Zr4VB3N2 (R-3m)

Zr4VB3N2 was built from Ti4NbC3N2 (R-3m; itself a constructed crystal) by replacing Ti by Zr, then replacing Nb by V, then replacing C by B.

Method
PBEsol: plane-wave DFT (VASP), gave the structure
PET-OMat-S: machine-learned potential, relaxed for itself

Computing times, on virtual CPUs of a shared Intel Xeon server
Method | k-points | One run
PBEsol (VASP) | 11×11×11 | not given
r2SCAN (VASP) | 11×11×11 | not given
PET-OMat-S | n/a | under 1 s on 1 CPU
PBEsol+DMFT (w2dynamics) | 12×12×12 | 11 min on 8 CPUs
One run is the wall time to compute the 10-atom cell from scratch, at fixed geometry with those k-points, plus any analysis of its bands, orbitals and charges, which differs between methods. DMFT's k-points and times are for primitive cells, which can have fewer atoms, and one run covers its bands and all the iterations of its loop.

The density of states is a broadened average over interpolated bands, and can be 20% or more from the value at the Fermi level itself.

Properties
Method | Formation energy (eV/atom) | Volume per atom (Å³) | Bulk modulus (GPa) | Density of states at E_F (states/eV per atom)
PBEsol | −1.074 | 12.30 | n/a | 0.28
PET-OMat-S | −1.005 | 12.62 | 204 | n/a

It has no band gap in PBEsol, and the states at the Fermi level are mainly Zr d, V d and B p. Dynamical mean-field theory (PBEsol+DMFT in w2dynamics; U = 5.8 eV and J = 0.64 eV on V d; a static U of 6 eV on N p) describes the paramagnet at 600 K. Such results depend on U and J, and some true Mott insulators stay metals. The paramagnet is a Fermi liquid. It has a mass enhancement of 1.0 and no large unscreened d moment.

Stability
At 0 K, PET-OMat-S finds no imaginary vibration in a supercell of 40 atoms.

Structure
The crystal is trigonal (R-3m). Its primitive cell in extended XYZ format, in Å:
10
Lattice="1.6289 2.8214 0 -1.6289 2.8214 0 0 -1.8809 13.3806" pbc="T T T"
B 0 1.881 6.69
B 0 0 12.262
B 0 3.762 1.118
N 0 0 3.921
N 0 3.762 9.459
Zr 0 0 8.135
Zr 0 3.762 5.246
Zr 0 1.881 2.583
Zr 0 1.881 10.798
V 0 0 0